Relaxed surfaces of Sc5O2 (C2/c)

Miller indices refer to the conventional cell with roughly a = 14.3 Å, b = 5.6 Å, c = 6.1 Å, beta = 104.7°. A slab's termination, or an adsorbate's site, needn't be the most stable one. Unless it was free, the lattice is the bulk crystal's, which may come from another functional.

A (510) slab with H added as an adsorbate (HO12Sc30, net moment 4.1 μB), relaxed in RPBE with the first 27 atoms held:
43
Lattice="6.2157 0 0 -1.8484 15.6816 0 0 0 22.472" pbc="T T F"
O 4.43 4.001 6.908
O 1.156 1.458 7.269
Sc 0.054 3.351 7.264
Sc 0.875 6.721 7.398
Sc 1.945 9.746 7.432
O 3.772 10.915 7.371
Sc 5.561 0.271 7.465
Sc 2.696 12.828 7.487
Sc 3.093 2.601 7.558
Sc 3.959 5.815 7.714
Sc 5.007 9.082 7.68
Sc 0.567 15.288 7.719
Sc -0.552 12.1 7.809
O 0.745 8.434 8.7
O 2.476 14.658 8.709
Sc 0.982 1.609 9.807
Sc 1.829 4.74 9.811
Sc 2.636 7.821 9.839
Sc 4.402 14.083 9.782
O 3.794 5.854 9.924
Sc 3.694 10.921 9.867
O -0.605 12.183 10.048
Sc -0.505 7.116 10.105
Sc 0.553 10.216 10.133
Sc 4.056 0.746 10.165
Sc 5.003 3.954 10.19
Sc 1.36 13.297 10.161
O 2.438 9.606 11.193
O 0.713 3.381 11.27
Sc 3.744 5.933 12.152
Sc 2.622 2.75 12.252
Sc 4.328 8.959 12.331
Sc -0.771 12.22 12.255
Sc 0.097 15.436 12.412
Sc 5.691 2.085 12.508
Sc 0.497 5.229 12.477
O -0.578 7.149 12.598
Sc 1.256 8.322 12.562
Sc 2.317 11.272 12.593
O 3.888 0.891 12.705
Sc 3.126 14.667 12.704
O -1.24 14.036 13.054
H 2.697 9.467 13.67

A (510) slab with H added as an adsorbate (HO12Sc30, net moment 4.7 μB), relaxed in RPBE with the first 27 atoms held:
43
Lattice="6.2157 0 0 -1.8484 15.6816 0 0 0 22.472" pbc="T T F"
O 4.43 4.001 6.908
O 1.156 1.458 7.269
Sc 0.054 3.351 7.264
Sc 0.875 6.721 7.398
Sc 1.945 9.746 7.432
O 3.772 10.915 7.371
Sc 5.561 0.271 7.465
Sc 2.696 12.828 7.487
Sc 3.093 2.601 7.558
Sc 3.959 5.815 7.714
Sc 5.007 9.082 7.68
Sc 0.567 15.288 7.719
Sc -0.552 12.1 7.809
O 0.745 8.434 8.7
O 2.476 14.658 8.709
Sc 0.982 1.609 9.807
Sc 1.829 4.74 9.811
Sc 2.636 7.821 9.839
Sc 4.402 14.083 9.782
O 3.794 5.854 9.924
Sc 3.694 10.921 9.867
O -0.605 12.183 10.048
Sc -0.505 7.116 10.105
Sc 0.553 10.216 10.133
Sc 4.056 0.746 10.165
Sc 5.003 3.954 10.19
Sc 1.36 13.297 10.161
O 0.739 3.4 11.278
O 2.438 9.599 11.275
Sc 3.706 5.889 12.19
Sc 2.657 2.794 12.282
Sc 4.371 8.938 12.3
Sc -0.77 12.219 12.26
Sc 0.101 15.44 12.422
Sc 5.712 2.097 12.492
Sc 0.522 5.24 12.5
Sc 1.219 8.315 12.54
O -0.605 7.114 12.59
Sc 2.314 11.327 12.569
O 3.887 0.915 12.683
Sc 3.139 14.698 12.705
O -1.243 14.039 13.061
H 2.347 4.628 13.246
